Relaxed structures from a DFT study of SiMe3Cl adsorbed on Si(111), with one CH3 on each top Si atom

They can include metastable forms and reference structures, such as a clean host or a free molecule. Learned potentials proposed many of the starting structures, and made any amorphous part.

A slab (C12ClH45Si55), relaxed in r2SCAN+rVV10 with the first 27 atoms held:
113
Lattice="11.531 0 0 -5.7655 9.9862 0 0 0 32" pbc="T T F"
H 1.919 1.111 5
H 5.762 1.111 5
H 9.606 1.111 5
H -0.003 4.44 5
H 3.841 4.44 5
H 7.684 4.44 5
H -1.925 7.769 5
H 1.919 7.769 5
H 5.762 7.769 5
Si 1.922 1.11 6.495
Si 5.766 1.11 6.495
Si 9.609 1.11 6.495
Si 0 4.438 6.495
Si 3.844 4.438 6.495
Si 7.687 4.438 6.495
Si -1.922 7.767 6.495
Si 1.922 7.767 6.495
Si 5.766 7.767 6.495
Si 0 0 7.28
Si 3.844 0 7.28
Si 7.687 0 7.28
Si -1.922 3.329 7.28
Si 1.922 3.329 7.28
Si 5.766 3.329 7.28
Si -3.844 6.657 7.28
Si 0 6.657 7.28
Si 3.844 6.657 7.28
Si -0.001 0.001 9.629
Si 3.844 0.001 9.629
Si 7.686 0 9.628
Si -1.922 3.329 9.629
Si 1.922 3.329 9.63
Si 5.765 3.329 9.629
Si -3.844 6.659 9.629
Si 0.001 6.659 9.628
Si 3.842 6.659 9.628
Si 0 2.22 10.415
Si 3.844 2.22 10.416
Si 7.687 2.218 10.412
Si -1.92 5.549 10.411
Si 1.922 5.548 10.416
Si 5.764 5.55 10.41
Si -3.843 8.877 10.415
Si 0 8.877 10.416
Si 3.843 8.878 10.415
Si -0.001 2.219 12.766
Si 3.845 2.218 12.767
Si 7.687 2.215 12.76
Si -1.919 5.549 12.759
Si 1.924 5.548 12.767
Si 5.763 5.55 12.758
Si -3.844 8.877 12.765
Si 0 8.877 12.766
Si 3.842 8.879 12.766
Si 7.688 4.437 13.532
Si 1.922 1.11 13.556
Si 5.766 1.109 13.56
Si 9.608 1.111 13.56
Si 0.001 4.438 13.555
Si 3.847 4.437 13.557
Si -1.922 7.766 13.555
Si 1.922 7.767 13.558
Si 5.765 7.768 13.552
C 7.682 4.448 15.433
C 1.922 1.111 15.463
C 5.768 1.107 15.465
C 9.601 1.115 15.465
C 0 4.437 15.461
C 3.856 4.443 15.465
C -1.919 7.762 15.463
C 1.925 7.768 15.464
C 5.769 7.771 15.459
H 8.337 3.677 15.843
H -1.012 4.3 15.848
H 6.678 4.262 15.819
H 4.26 5.381 15.848
H 8.017 5.416 15.81
H -1.311 6.942 15.848
H 6.388 6.961 15.845
H 6.165 8.711 15.847
H 2.525 0.29 15.854
H 6.366 0.281 15.855
H 10.201 0.294 15.861
H 0.909 1.002 15.853
H 4.755 1.001 15.856
H 8.587 1.008 15.855
H 2.334 2.044 15.852
H 6.186 2.033 15.864
H 10.008 2.048 15.859
H 0.619 3.627 15.852
H 4.468 3.628 15.857
H 2.845 4.326 15.861
H 0.388 5.378 15.855
H 2.533 6.949 15.853
H -2.931 7.646 15.856
H 4.76 7.643 15.855
H 0.913 7.651 15.856
H -1.511 8.696 15.855
H 2.33 8.703 15.855
H -2.252 5.352 17.785
H 6.167 5.433 17.801
Cl 7.649 2.524 18.64
C -2.264 5.261 18.872
C 6.186 5.345 18.888
H -1.382 4.692 19.172
H 5.278 4.825 19.2
H -2.179 6.266 19.294
H 6.161 6.354 19.308
Si 7.706 4.441 19.462
C 7.711 4.235 21.311
H 8.579 3.663 21.64
H 6.814 3.714 21.651
H 7.742 5.211 21.802

A slab (C12ClH45Si55), relaxed in r2SCAN+rVV10 with the first 27 atoms held:
113
Lattice="11.531 0 0 -5.7655 9.9862 0 0 0 32" pbc="T T F"
H 1.919 1.111 5
H 5.762 1.111 5
H 9.606 1.111 5
H -0.003 4.44 5
H 3.841 4.44 5
H 7.684 4.44 5
H -1.925 7.769 5
H 1.919 7.769 5
H 5.762 7.769 5
Si 1.922 1.11 6.495
Si 5.766 1.11 6.495
Si 9.609 1.11 6.495
Si 0 4.438 6.495
Si 3.844 4.438 6.495
Si 7.687 4.438 6.495
Si -1.922 7.767 6.495
Si 1.922 7.767 6.495
Si 5.766 7.767 6.495
Si 0 0 7.28
Si 3.844 0 7.28
Si 7.687 0 7.28
Si -1.922 3.329 7.28
Si 1.922 3.329 7.28
Si 5.766 3.329 7.28
Si -3.844 6.657 7.28
Si 0 6.657 7.28
Si 3.844 6.657 7.28
Si 3.843 0 9.629
Si 7.687 0.001 9.629
Si 11.53 -0.001 9.628
Si -1.923 3.33 9.629
Si 1.921 3.329 9.629
Si 5.765 3.329 9.629
Si -3.845 6.659 9.628
Si 0 6.659 9.629
Si 3.845 6.658 9.628
Si -0.001 2.218 10.411
Si 3.844 2.219 10.415
Si 7.687 2.22 10.415
Si -1.923 5.549 10.412
Si 1.924 5.549 10.411
Si 5.766 5.548 10.416
Si -3.844 8.878 10.415
Si 0 8.877 10.416
Si 3.843 8.876 10.416
Si -0.002 2.216 12.759
Si 3.843 2.218 12.765
Si 7.686 2.22 12.765
Si 1.923 5.548 12.758
Si 5.768 5.548 12.766
Si -1.926 5.551 12.76
Si -3.845 8.877 12.766
Si -0.002 8.876 12.766
Si 3.841 8.874 12.767
Si -0.002 4.439 13.534
Si 1.921 1.11 13.556
Si 5.766 1.109 13.556
Si 9.608 1.108 13.553
Si 3.845 4.438 13.552
Si 7.69 4.438 13.56
Si -1.923 7.768 13.558
Si 1.919 7.764 13.558
Si 5.766 7.766 13.558
C 0.012 4.443 15.436
C 1.917 1.114 15.464
C 5.768 1.112 15.463
C 9.608 1.115 15.46
C 3.846 4.436 15.458
C 7.698 4.445 15.466
C -1.923 7.772 15.462
C 1.92 7.758 15.466
C 5.766 7.768 15.464
H 9.994 2.062 15.842
H 4.465 3.626 15.848
H 0.673 3.661 15.815
H -0.985 4.275 15.846
H 2.834 4.301 15.844
H 0.366 5.402 15.82
H 2.518 0.293 15.858
H 6.369 0.29 15.854
H 10.231 0.312 15.857
H 0.902 1.004 15.851
H 4.755 1.004 15.855
H 8.598 0.983 15.852
H 2.327 2.048 15.854
H 6.181 2.045 15.85
H 8.299 3.623 15.86
H 6.687 4.34 15.863
H 4.235 5.377 15.853
H 8.117 5.375 15.855
H 2.53 6.938 15.851
H -1.323 6.953 15.862
H 6.375 6.951 15.856
H 0.909 7.639 15.86
H -2.935 7.661 15.856
H 4.754 7.65 15.855
H -1.513 8.706 15.851
H 2.327 8.691 15.859
H 6.17 8.704 15.853
H -0.145 2.666 17.803
H 1.672 5.172 17.818
Cl -1.565 5.632 18.62
C -0.255 2.738 18.886
C 1.58 5.213 18.904
H -1.242 2.353 19.151
H 1.675 6.256 19.211
H 0.496 2.088 19.343
H 2.416 4.654 19.332
Si -0.038 4.49 19.468
C -0.23 4.615 21.314
H -1.196 4.224 21.635
H -0.157 5.652 21.647
H 0.552 4.042 21.818

A slab (C12ClH45Si55), relaxed in r2SCAN+rVV10 with the first 27 atoms held:
113
Lattice="11.531 0 0 -5.7655 9.9862 0 0 0 32" pbc="T T F"
H 1.919 1.111 5
H 5.762 1.111 5
H 9.606 1.111 5
H -0.003 4.44 5
H 3.841 4.44 5
H 7.684 4.44 5
H -1.925 7.769 5
H 1.919 7.769 5
H 5.762 7.769 5
Si 1.922 1.11 6.495
Si 5.766 1.11 6.495
Si 9.609 1.11 6.495
Si 0 4.438 6.495
Si 3.844 4.438 6.495
Si 7.687 4.438 6.495
Si -1.922 7.767 6.495
Si 1.922 7.767 6.495
Si 5.766 7.767 6.495
Si 0 0 7.28
Si 3.844 0 7.28
Si 7.687 0 7.28
Si -1.922 3.329 7.28
Si 1.922 3.329 7.28
Si 5.766 3.329 7.28
Si -3.844 6.657 7.28
Si 0 6.657 7.28
Si 3.844 6.657 7.28
Si -0.001 0.001 9.629
Si 3.842 -0.001 9.628
Si 7.686 0.001 9.63
Si -1.923 3.33 9.63
Si 1.92 3.33 9.629
Si 5.765 3.329 9.629
Si -3.844 6.658 9.628
Si -0.002 6.659 9.629
Si 3.843 6.659 9.629
Si -0.001 2.22 10.415
Si 3.843 2.218 10.41
Si 7.686 2.22 10.417
Si -1.923 5.549 10.416
Si 1.92 5.55 10.411
Si 5.766 5.549 10.413
Si -3.844 8.877 10.416
Si -0.001 8.878 10.416
Si 3.844 8.877 10.415
Si -0.002 2.219 12.765
Si 3.841 2.217 12.758
Si 7.686 2.221 12.768
Si -1.925 5.548 12.767
Si 1.918 5.55 12.76
Si 5.767 5.55 12.762
Si -3.846 8.874 12.766
Si -0.003 8.879 12.767
Si 3.844 8.877 12.764
Si 3.843 4.438 13.535
Si 1.921 1.108 13.554
Si 5.763 1.113 13.558
Si 9.607 1.109 13.557
Si -0.001 4.438 13.555
Si 7.685 4.439 13.562
Si -1.923 7.767 13.559
Si 1.921 7.769 13.552
Si 5.764 7.766 13.56
C 3.837 4.426 15.437
C 1.921 1.111 15.461
C 5.757 1.12 15.466
C 9.611 1.11 15.463
C 0.003 4.444 15.462
C 7.688 4.444 15.467
C -1.919 7.771 15.465
C 1.932 7.772 15.457
C 5.77 7.76 15.465
H 2.321 2.05 15.846
H 4.491 3.642 15.823
H 2.829 4.241 15.813
H 0.406 5.383 15.846
H 4.185 5.375 15.847
H 2.572 6.975 15.84
H 2.312 8.719 15.844
H 2.534 0.298 15.855
H 6.36 0.301 15.862
H 10.213 0.287 15.853
H 0.91 0.99 15.852
H 4.743 1.008 15.853
H 8.598 1.001 15.855
H 10.022 2.043 15.852
H 6.164 2.056 15.855
H 0.614 3.628 15.856
H 8.285 3.619 15.859
H -1.008 4.327 15.856
H 6.677 4.345 15.867
H 8.106 5.374 15.855
H 6.374 6.938 15.853
H -1.311 6.953 15.856
H 0.929 7.622 15.86
H 4.761 7.642 15.865
H -2.931 7.656 15.859
H -1.512 8.707 15.852
H 6.18 8.692 15.858
H 2.184 5.488 17.695
H 3.615 2.751 17.918
Cl 5.452 5.468 18.63
C 2.268 5.628 18.773
C 3.635 2.878 19.002
H 2.369 6.698 18.967
H 1.335 5.287 19.228
H 4.5 2.336 19.389
H 2.733 2.416 19.412
Si 3.709 4.678 19.463
C 3.84 4.905 21.304
H 3.925 5.962 21.563
H 4.715 4.389 21.704
H 2.954 4.505 21.802

A slab (C12ClH45Si55), relaxed in r2SCAN+rVV10 with the first 27 atoms held:
113
Lattice="11.531 0 0 -5.7655 9.9862 0 0 0 32" pbc="T T F"
H 1.919 1.111 5
H 5.762 1.111 5
H 9.606 1.111 5
H -0.003 4.44 5
H 3.841 4.44 5
H 7.684 4.44 5
H -1.925 7.769 5
H 1.919 7.769 5
H 5.762 7.769 5
Si 1.922 1.11 6.495
Si 5.766 1.11 6.495
Si 9.609 1.11 6.495
Si 0 4.438 6.495
Si 3.844 4.438 6.495
Si 7.687 4.438 6.495
Si -1.922 7.767 6.495
Si 1.922 7.767 6.495
Si 5.766 7.767 6.495
Si 0 0 7.28
Si 3.844 0 7.28
Si 7.687 0 7.28
Si -1.922 3.329 7.28
Si 1.922 3.329 7.28
Si 5.766 3.329 7.28
Si -3.844 6.657 7.28
Si 0 6.657 7.28
Si 3.844 6.657 7.28
Si -0.001 0 9.629
Si 3.843 0 9.629
Si 7.686 0.001 9.629
Si -1.923 3.33 9.629
Si 1.922 3.33 9.629
Si 5.765 3.329 9.628
Si -3.844 6.657 9.629
Si -0.001 6.658 9.63
Si 3.843 6.657 9.629
Si 0 2.22 10.412
Si 3.844 2.219 10.413
Si 7.687 2.22 10.414
Si -1.922 5.548 10.416
Si 1.921 5.548 10.416
Si 5.765 5.547 10.413
Si -3.844 8.876 10.413
Si -0.001 8.876 10.416
Si 3.843 8.877 10.412
Si 0.001 2.22 12.76
Si 3.845 2.22 12.762
Si 7.684 2.221 12.764
Si -1.923 5.549 12.767
Si 1.921 5.547 12.767
Si 5.764 5.547 12.763
Si -3.843 8.875 12.762
Si -0.002 8.875 12.767
Si 3.843 8.874 12.761
Si 1.924 1.109 13.548
Si 9.609 1.11 13.544
Si 5.765 1.109 13.557
Si -0.001 4.437 13.557
Si 3.844 4.437 13.556
Si 7.686 4.439 13.557
Si -1.923 7.767 13.562
Si 1.922 7.766 13.557
Si 5.766 7.766 13.55
C 1.923 1.104 15.451
C 5.771 1.112 15.463
C 9.622 1.114 15.45
C 0 4.433 15.464
C 3.843 4.434 15.463
C 7.684 4.442 15.463
C -1.928 7.771 15.467
C 1.924 7.768 15.464
C 5.755 7.762 15.454
H 2.548 0.303 15.848
H 10.272 0.323 15.828
H 0.913 0.948 15.833
H 6.181 2.047 15.85
H 9.993 2.067 15.833
H 4.74 7.63 15.832
H 6.378 0.292 15.852
H 4.76 0.998 15.859
H 8.621 0.954 15.856
H 2.293 2.05 15.852
H 0.607 3.613 15.852
H 4.444 3.61 15.852
H 8.29 3.624 15.856
H -1.012 4.319 15.856
H 2.83 4.323 15.852
H 6.671 4.327 15.852
H 0.407 5.367 15.856
H 4.255 5.366 15.855
H 8.088 5.378 15.853
H -1.328 6.948 15.861
H 2.532 6.951 15.856
H 6.368 6.952 15.854
H -2.941 7.666 15.859
H 0.912 7.654 15.856
H -1.517 8.703 15.859
H 2.33 8.705 15.851
H 6.148 8.697 15.856
H -0.033 1.766 17.81
H 4.237 9.041 17.792
Cl -4.024 8.989 18.623
C 0.063 1.699 18.895
C 4.331 8.995 18.878
H 0.984 2.21 19.183
H 4.373 7.944 19.168
H -0.778 2.237 19.339
H 3.426 9.431 19.311
Si -5.694 9.915 19.463
C -5.504 9.798 21.31
H 1.172 0.312 21.643
H 6.076 8.757 21.634
H 10.943 0.282 21.812
